Relaxed surfaces of NbLiZn8Al6Pd16 (Fm-3m)

Miller indices refer to the conventional cell with roughly a = 12.2 Å. A slab's termination, or an adsorbate's site, needn't be the most stable one. Unless it was free, the lattice is the bulk crystal's, which may come from another functional.

A (110) slab (12 Al, 2 Li, 2 Nb, 32 Pd and 16 Zn atoms), relaxed in r2SCAN with the first 32 atoms held:
64
Lattice="8.63 0 0 0 12.2046 0 0 0 21.3003" pbc="T T F"
Zn 2.18 3.09 6.104
Zn 6.45 3.09 6.104
Zn 2.18 9.114 6.104
Zn 6.45 9.114 6.104
Al 2.202 0 6.167
Al 6.428 0 6.167
Pd 0 1.527 6.249
Al 2.162 6.102 6.213
Al 6.468 6.102 6.213
Pd 0 10.678 6.249
Pd 4.315 1.498 6.26
Pd 0 4.621 6.302
Pd 4.315 4.611 6.296
Pd 0 7.583 6.302
Pd 4.315 7.594 6.296
Pd 4.315 10.706 6.26
Nb 0 0 8.345
Zn 4.315 0 8.345
Pd 2.157 1.525 8.345
Pd 6.473 1.525 8.345
Al 0 3.119 8.345
Zn 4.315 3.051 8.345
Pd 2.152 4.58 8.345
Pd 6.478 4.58 8.345
Li 0 6.102 8.345
Zn 4.315 6.102 8.345
Pd 2.152 7.624 8.345
Pd 6.478 7.624 8.345
Al 0 9.086 8.345
Zn 4.315 9.153 8.345
Pd 2.157 10.68 8.345
Pd 6.473 10.68 8.345
Zn 2.191 3.062 10.442
Zn 6.439 3.062 10.442
Pd 0 4.576 10.445
Al 2.129 6.102 10.443
Al 6.501 6.102 10.443
Pd 0 7.629 10.445
Zn 2.191 9.143 10.442
Zn 6.439 9.143 10.442
Pd 4.315 1.485 10.521
Pd 0 1.556 10.488
Pd 4.315 4.622 10.476
Pd 4.315 7.583 10.476
Pd 0 10.649 10.488
Pd 4.315 10.72 10.521
Al 2.187 0 10.554
Al 6.443 0 10.554
Pd 2.129 1.594 12.51
Pd 6.501 1.594 12.51
Pd 2.142 4.593 12.502
Pd 6.488 4.593 12.502
Pd 2.142 7.612 12.502
Pd 6.488 7.612 12.502
Pd 2.129 10.611 12.51
Pd 6.501 10.611 12.51
Al 4.315 3.069 12.634
Al 4.315 9.136 12.634
Zn 0 0 12.732
Nb 4.315 6.102 12.719
Zn 0 3.09 12.768
Zn 0 6.102 12.751
Zn 0 9.114 12.768
Li 4.315 0 12.986

A (110) slab (12 Al, 2 Li, 2 Nb, 32 Pd and 16 Zn atoms), relaxed in r2SCAN with the first 32 atoms held:
64
Lattice="8.63 0 0 0 12.2046 0 0 0 21.3003" pbc="T T F"
Li 4.315 0 5.803
Zn 0 0 6.031
Zn 0 3.066 6.012
Zn 0 6.102 6.004
Zn 0 9.139 6.012
Al 4.315 3.058 6.139
Nb 4.315 6.102 6.089
Al 4.315 9.147 6.139
Pd 2.137 1.566 6.262
Pd 6.493 1.566 6.262
Pd 2.141 4.596 6.267
Pd 6.489 4.596 6.267
Pd 2.141 7.609 6.267
Pd 6.489 7.609 6.267
Pd 2.137 10.638 6.262
Pd 6.493 10.638 6.262
Al 2.205 0 8.25
Al 6.425 0 8.25
Pd 0 1.525 8.298
Pd 4.315 1.522 8.292
Zn 2.157 3.051 8.297
Zn 6.472 3.051 8.297
Pd 0 4.58 8.303
Pd 4.315 4.577 8.297
Al 2.11 6.102 8.345
Al 6.52 6.102 8.345
Pd 0 7.624 8.303
Pd 4.315 7.627 8.297
Zn 2.157 9.153 8.297
Zn 6.472 9.153 8.297
Pd 0 10.68 8.298
Pd 4.315 10.683 8.292
Zn 4.315 0 10.435
Pd 2.157 1.541 10.395
Pd 6.473 1.541 10.395
Pd 2.14 4.588 10.402
Pd 6.49 4.588 10.402
Li 0 6.102 10.41
Zn 4.315 6.102 10.419
Pd 2.14 7.616 10.402
Pd 6.49 7.616 10.402
Pd 2.157 10.663 10.395
Pd 6.473 10.663 10.395
Nb 0 0 10.508
Al 0 3.107 10.463
Zn 4.315 3.072 10.462
Al 0 9.098 10.463
Zn 4.315 9.132 10.462
Pd 4.315 1.5 12.513
Pd 0 4.628 12.474
Pd 4.315 4.626 12.486
Pd 0 7.577 12.474
Pd 4.315 7.579 12.486
Pd 4.315 10.704 12.513
Al 2.217 0 12.598
Al 6.413 0 12.598
Pd 0 1.541 12.562
Al 2.161 6.102 12.554
Al 6.469 6.102 12.554
Pd 0 10.664 12.562
Zn 2.184 3.101 12.664
Zn 6.446 3.101 12.664
Zn 2.184 9.104 12.664
Zn 6.446 9.104 12.664

A (110) slab with H added as an adsorbate (12 Al, 1 H, 2 Li, 2 Nb, 32 Pd and 16 Zn atoms), relaxed in r2SCAN with the first 32 atoms held:
65
Lattice="8.63 0 0 0 12.2046 0 0 0 21.3003" pbc="T T F"
Zn 2.18 3.09 6.104
Zn 6.45 3.09 6.104
Zn 2.18 9.114 6.104
Zn 6.45 9.114 6.104
Al 2.202 0 6.167
Al 6.428 0 6.167
Pd 0 1.527 6.249
Al 2.162 6.102 6.213
Al 6.468 6.102 6.213
Pd 0 10.678 6.249
Pd 4.315 1.498 6.26
Pd 0 4.621 6.302
Pd 4.315 4.611 6.296
Pd 0 7.583 6.302
Pd 4.315 7.594 6.296
Pd 4.315 10.706 6.26
Nb 0 0 8.345
Zn 4.315 0 8.345
Pd 2.157 1.525 8.345
Pd 6.473 1.525 8.345
Al 0 3.119 8.345
Zn 4.315 3.051 8.345
Pd 2.152 4.58 8.345
Pd 6.478 4.58 8.345
Li 0 6.102 8.345
Zn 4.315 6.102 8.345
Pd 2.152 7.624 8.345
Pd 6.478 7.624 8.345
Al 0 9.086 8.345
Zn 4.315 9.153 8.345
Pd 2.157 10.68 8.345
Pd 6.473 10.68 8.345
Zn 6.425 3.068 10.437
Pd 8.619 4.584 10.437
Al 2.115 6.102 10.444
Al 6.485 6.102 10.443
Pd 8.619 7.621 10.437
Zn 6.425 9.136 10.437
Al 2.177 0 10.525
Pd 4.303 1.483 10.506
Pd 8.617 1.557 10.487
Zn 2.176 3.036 10.471
Pd 4.295 4.625 10.47
Pd 4.295 7.58 10.47
Zn 2.176 9.169 10.471
Pd 8.617 10.648 10.487
Pd 4.303 10.722 10.506
Al 6.424 0 10.572
Pd 6.463 1.616 12.506
Pd 2.115 4.581 12.498
Pd 6.464 4.598 12.499
Pd 2.115 7.624 12.498
Pd 6.464 7.606 12.499
Pd 6.463 10.588 12.506
Pd 2.095 1.5 12.568
Al 4.274 3.061 12.614
Al 4.274 9.144 12.614
Pd 2.095 10.705 12.568
Zn 8.526 0 12.719
Nb 4.29 6.102 12.709
Zn 8.607 6.102 12.747
Zn 8.609 3.086 12.758
Zn 8.609 9.119 12.758
Li 4.307 0 13.033
H 2.316 0 13.538

A (110) slab with H added as an adsorbate (12 Al, 1 H, 2 Li, 2 Nb, 32 Pd and 16 Zn atoms), relaxed in r2SCAN with the first 32 atoms held:
65
Lattice="8.63 0 0 0 12.2046 0 0 0 21.3003" pbc="T T F"
Zn 2.18 3.09 6.104
Zn 6.45 3.09 6.104
Zn 2.18 9.114 6.104
Zn 6.45 9.114 6.104
Al 2.202 0 6.167
Al 6.428 0 6.167
Pd 0 1.527 6.249
Al 2.162 6.102 6.213
Al 6.468 6.102 6.213
Pd 0 10.678 6.249
Pd 4.315 1.498 6.26
Pd 0 4.621 6.302
Pd 4.315 4.611 6.296
Pd 0 7.583 6.302
Pd 4.315 7.594 6.296
Pd 4.315 10.706 6.26
Nb 0 0 8.345
Zn 4.315 0 8.345
Pd 2.157 1.525 8.345
Pd 6.473 1.525 8.345
Al 0 3.119 8.345
Zn 4.315 3.051 8.345
Pd 2.152 4.58 8.345
Pd 6.478 4.58 8.345
Li 0 6.102 8.345
Zn 4.315 6.102 8.345
Pd 2.152 7.624 8.345
Pd 6.478 7.624 8.345
Al 0 9.086 8.345
Zn 4.315 9.153 8.345
Pd 2.157 10.68 8.345
Pd 6.473 10.68 8.345
Zn 6.41 3.051 10.432
Pd 8.615 4.577 10.449
Al 2.108 6.102 10.431
Al 6.482 6.102 10.44
Pd 8.615 7.628 10.449
Zn 6.41 9.154 10.432
Al 6.412 0 10.546
Pd 4.283 1.484 10.51
Pd 8.605 1.547 10.487
Zn 2.165 3.07 10.461
Pd 4.287 4.632 10.477
Pd 4.287 7.573 10.477
Zn 2.165 9.134 10.461
Pd 4.283 10.721 10.51
Pd 8.605 10.658 10.487
Al 2.165 0 10.566
Pd 2.101 1.599 12.517
Pd 6.459 1.583 12.506
Pd 2.064 4.616 12.536
Pd 6.455 4.56 12.492
Pd 2.064 7.589 12.536
Pd 6.455 7.645 12.492
Pd 2.101 10.606 12.517
Pd 6.459 10.622 12.506
Al 4.272 3.066 12.615
Al 4.272 9.139 12.615
Zn 8.595 0 12.73
Nb 4.327 6.102 12.711
Zn 8.515 6.102 12.681
Zn 8.59 3.05 12.763
Zn 8.59 9.154 12.763
Li 4.276 0 12.964
H 2.508 6.102 13.632

A (110) slab with H added as an adsorbate (12 Al, 1 H, 2 Li, 2 Nb, 32 Pd and 16 Zn atoms), relaxed in r2SCAN with the first 32 atoms held:
65
Lattice="8.63 0 0 0 12.2046 0 0 0 21.3003" pbc="T T F"
Li 4.315 0 5.803
Zn 0 0 6.031
Zn 0 3.066 6.012
Zn 0 6.102 6.004
Zn 0 9.139 6.012
Al 4.315 3.058 6.139
Nb 4.315 6.102 6.089
Al 4.315 9.147 6.139
Pd 2.137 1.566 6.262
Pd 6.493 1.566 6.262
Pd 2.141 4.596 6.267
Pd 6.489 4.596 6.267
Pd 2.141 7.609 6.267
Pd 6.489 7.609 6.267
Pd 2.137 10.638 6.262
Pd 6.493 10.638 6.262
Al 2.205 0 8.25
Al 6.425 0 8.25
Pd 0 1.525 8.298
Pd 4.315 1.522 8.292
Zn 2.157 3.051 8.297
Zn 6.472 3.051 8.297
Pd 0 4.58 8.303
Pd 4.315 4.577 8.297
Al 2.11 6.102 8.345
Al 6.52 6.102 8.345
Pd 0 7.624 8.303
Pd 4.315 7.627 8.297
Zn 2.157 9.153 8.297
Zn 6.472 9.153 8.297
Pd 0 10.68 8.298
Pd 4.315 10.683 8.292
Zn 4.32 0.021 10.446
Pd 2.151 1.544 10.397
Pd 6.48 1.548 10.409
Zn 4.316 3.063 10.444
Pd 2.146 4.586 10.398
Pd 6.483 4.586 10.405
Li 0.001 6.115 10.403
Zn 4.315 6.083 10.433
Pd 2.15 7.623 10.391
Pd 6.484 7.623 10.393
Pd 2.161 10.662 10.395
Pd 6.476 10.659 10.393
Al 0.01 3.111 10.47
Al 0.003 9.095 10.456
Zn 4.318 9.138 10.473
Nb 0.004 12.194 10.504
Pd 4.345 4.57 12.531
Pd 0.009 4.66 12.459
Al 2.163 6.117 12.539
Al 6.479 6.122 12.548
Pd 0.004 7.593 12.468
Pd 4.317 7.555 12.479
Pd 4.32 10.74 12.512
Al 2.224 0 12.588
Pd 0.014 1.522 12.561
Pd 4.337 1.544 12.563
Zn 2.115 3.108 12.647
Zn 6.53 3.1 12.63
Zn 2.194 9.112 12.646
Zn 6.446 9.111 12.646
Pd 0.006 10.663 12.56
Al 6.423 12.2 12.591
H 3.893 3.084 13.465

A (110) slab with H added as an adsorbate (12 Al, 1 H, 2 Li, 2 Nb, 32 Pd and 16 Zn atoms), relaxed in r2SCAN with the first 32 atoms held:
65
Lattice="8.63 0 0 0 12.2046 0 0 0 21.3003" pbc="T T F"
Zn 2.18 3.09 6.104
Zn 6.45 3.09 6.104
Zn 2.18 9.114 6.104
Zn 6.45 9.114 6.104
Al 2.202 0 6.167
Al 6.428 0 6.167
Pd 0 1.527 6.249
Al 2.162 6.102 6.213
Al 6.468 6.102 6.213
Pd 0 10.678 6.249
Pd 4.315 1.498 6.26
Pd 0 4.621 6.302
Pd 4.315 4.611 6.296
Pd 0 7.583 6.302
Pd 4.315 7.594 6.296
Pd 4.315 10.706 6.26
Nb 0 0 8.345
Zn 4.315 0 8.345
Pd 2.157 1.525 8.345
Pd 6.473 1.525 8.345
Al 0 3.119 8.345
Zn 4.315 3.051 8.345
Pd 2.152 4.58 8.345
Pd 6.478 4.58 8.345
Li 0 6.102 8.345
Zn 4.315 6.102 8.345
Pd 2.152 7.624 8.345
Pd 6.478 7.624 8.345
Al 0 9.086 8.345
Zn 4.315 9.153 8.345
Pd 2.157 10.68 8.345
Pd 6.473 10.68 8.345
Zn 2.191 3.063 10.444
Zn 6.443 3.063 10.444
Al 6.477 6.102 10.448
Zn 2.191 9.141 10.444
Zn 6.443 9.142 10.444
Pd 4.317 1.476 10.517
Pd 0.001 1.565 10.491
Pd 0.002 4.586 10.45
Pd 4.318 4.605 10.467
Al 2.159 6.102 10.45
Pd 0.002 7.619 10.45
Pd 4.318 7.6 10.467
Pd 0.001 10.64 10.491
Pd 4.317 10.729 10.517
Al 2.185 0 10.56
Al 6.446 0 10.561
Pd 2.124 1.602 12.514
Pd 6.511 1.602 12.515
Pd 2.164 4.602 12.495
Pd 6.468 4.604 12.495
Pd 2.164 7.603 12.495
Pd 6.468 7.601 12.495
Pd 2.124 10.603 12.514
Pd 6.511 10.603 12.515
Al 4.317 3.065 12.616
Al 4.317 9.14 12.616
Zn 0.003 0 12.719
Zn 0.002 3.116 12.776
Zn 0.002 6.102 12.758
Zn 0.002 9.089 12.776
Nb 4.314 6.102 12.926
Li 4.317 0 13.003
H 4.253 6.102 14.694

A (110) slab with N added as an adsorbate (12 Al, 2 Li, 1 N, 2 Nb, 32 Pd and 16 Zn atoms), relaxed in r2SCAN with the first 32 atoms held:
65
Lattice="8.63 0 0 0 12.2046 0 0 0 21.3003" pbc="T T F"
Zn 2.18 3.09 6.104
Zn 6.45 3.09 6.104
Zn 2.18 9.114 6.104
Zn 6.45 9.114 6.104
Al 2.202 0 6.167
Al 6.428 0 6.167
Pd 0 1.527 6.249
Al 2.162 6.102 6.213
Al 6.468 6.102 6.213
Pd 0 10.678 6.249
Pd 4.315 1.498 6.26
Pd 0 4.621 6.302
Pd 4.315 4.611 6.296
Pd 0 7.583 6.302
Pd 4.315 7.594 6.296
Pd 4.315 10.706 6.26
Nb 0 0 8.345
Zn 4.315 0 8.345
Pd 2.157 1.525 8.345
Pd 6.473 1.525 8.345
Al 0 3.119 8.345
Zn 4.315 3.051 8.345
Pd 2.152 4.58 8.345
Pd 6.478 4.58 8.345
Li 0 6.102 8.345
Zn 4.315 6.102 8.345
Pd 2.152 7.624 8.345
Pd 6.478 7.624 8.345
Al 0 9.086 8.345
Zn 4.315 9.153 8.345
Pd 2.157 10.68 8.345
Pd 6.473 10.68 8.345
Zn 6.421 3.052 10.441
Pd -0.001 4.585 10.429
Al 6.466 6.13 10.443
Pd 8.621 7.629 10.439
Zn 2.17 9.145 10.433
Zn 6.421 9.136 10.436
Pd 8.59 1.531 10.478
Zn 2.172 3.07 10.461
Pd 4.325 4.626 10.484
Al 2.143 6.09 10.472
Pd 4.288 7.597 10.457
Pd 8.606 10.642 10.479
Pd 4.29 10.723 10.511
Al 2.174 12.188 10.529
Al 6.406 12.189 10.525
Pd 4.274 1.509 10.557
Pd 6.558 4.618 12.441
Pd 2.081 1.52 12.484
Pd 6.425 1.542 12.507
Pd 1.875 4.579 12.524
Pd 2.134 7.635 12.487
Pd 6.439 7.638 12.51
Pd 2.091 10.612 12.503
Pd 6.457 10.606 12.497
Al 4.277 9.142 12.615
Al 4.292 3.042 12.72
Zn 8.539 2.972 12.73
Zn 8.564 6.206 12.745
Zn 8.57 12.178 12.736
Zn 8.595 9.13 12.771
Nb 4.251 6.006 12.88
Li 4.271 12.174 13.012
N 3.698 4.498 13.75

A (110) slab with N added as an adsorbate (12 Al, 2 Li, 1 N, 2 Nb, 32 Pd and 16 Zn atoms), relaxed in r2SCAN with the first 32 atoms held:
65
Lattice="8.63 0 0 0 12.2046 0 0 0 21.3003" pbc="T T F"
Zn 2.18 3.09 6.104
Zn 6.45 3.09 6.104
Zn 2.18 9.114 6.104
Zn 6.45 9.114 6.104
Al 2.202 0 6.167
Al 6.428 0 6.167
Pd 0 1.527 6.249
Al 2.162 6.102 6.213
Al 6.468 6.102 6.213
Pd 0 10.678 6.249
Pd 4.315 1.498 6.26
Pd 0 4.621 6.302
Pd 4.315 4.611 6.296
Pd 0 7.583 6.302
Pd 4.315 7.594 6.296
Pd 4.315 10.706 6.26
Nb 0 0 8.345
Zn 4.315 0 8.345
Pd 2.157 1.525 8.345
Pd 6.473 1.525 8.345
Al 0 3.119 8.345
Zn 4.315 3.051 8.345
Pd 2.152 4.58 8.345
Pd 6.478 4.58 8.345
Li 0 6.102 8.345
Zn 4.315 6.102 8.345
Pd 2.152 7.624 8.345
Pd 6.478 7.624 8.345
Al 0 9.086 8.345
Zn 4.315 9.153 8.345
Pd 2.157 10.68 8.345
Pd 6.473 10.68 8.345
Pd 0 7.628 10.444
Pd 4.315 7.611 10.439
Zn 2.188 9.141 10.434
Zn 6.442 9.141 10.434
Pd 0 1.534 10.475
Pd 4.315 1.503 10.549
Zn 2.195 3.065 10.459
Zn 6.435 3.065 10.459
Pd 0 4.58 10.451
Pd 4.315 4.635 10.484
Al 2.149 6.104 10.465
Al 6.481 6.104 10.465
Pd 0 10.642 10.476
Pd 4.315 10.725 10.51
Al 2.198 12.189 10.521
Al 6.432 12.189 10.521
Pd 2.132 1.523 12.492
Pd 6.498 1.523 12.492
Pd 2.017 4.597 12.509
Pd 6.613 4.597 12.509
Pd 2.151 7.635 12.499
Pd 6.479 7.635 12.499
Pd 2.133 10.613 12.498
Pd 6.497 10.613 12.498
Al 4.315 9.157 12.614
Zn 0 2.996 12.722
Al 4.315 2.988 12.701
Zn 0 12.17 12.736
Nb 4.315 6.074 12.837
Zn 0 6.18 12.756
Zn 0 9.144 12.774
Li 4.315 12.173 13.013
N 4.315 4.507 13.773
